Relaxed structures from a DFT study of a free-standing 0.4 nm thick (110) film of Rh (Fm-3m); 3 atomic layers

They can include metastable forms, forms that only their symmetry keeps from distorting, and reference structures, such as a clean host or a free molecule. Many lattices were held, and may come from another functional.

A film (3 Rh atoms), relaxed in PBEsol:
3
Lattice="2.6902 0 0 0 3.8045 0 0 0 17.7" pbc="T T F"
Rh 0 0 7.625
Rh 1.345 1.902 8.85
Rh 0 0 10.075

A film (3 Rh atoms), relaxed in r2SCAN:
3
Lattice="2.6902 0 0 0 3.8045 0 0 0 17.7" pbc="T T F"
Rh 0 0 7.62
Rh 1.345 1.902 8.85
Rh 0 0 10.08

A film (3 Rh atoms, net moment 0.7 μB), relaxed in r2SCAN:
3
Lattice="2.6902 0 0 0 3.8045 0 0 0 17.7" pbc="T T F"
Rh 0 0 7.624
Rh 1.345 1.902 8.85
Rh 0 0 10.076
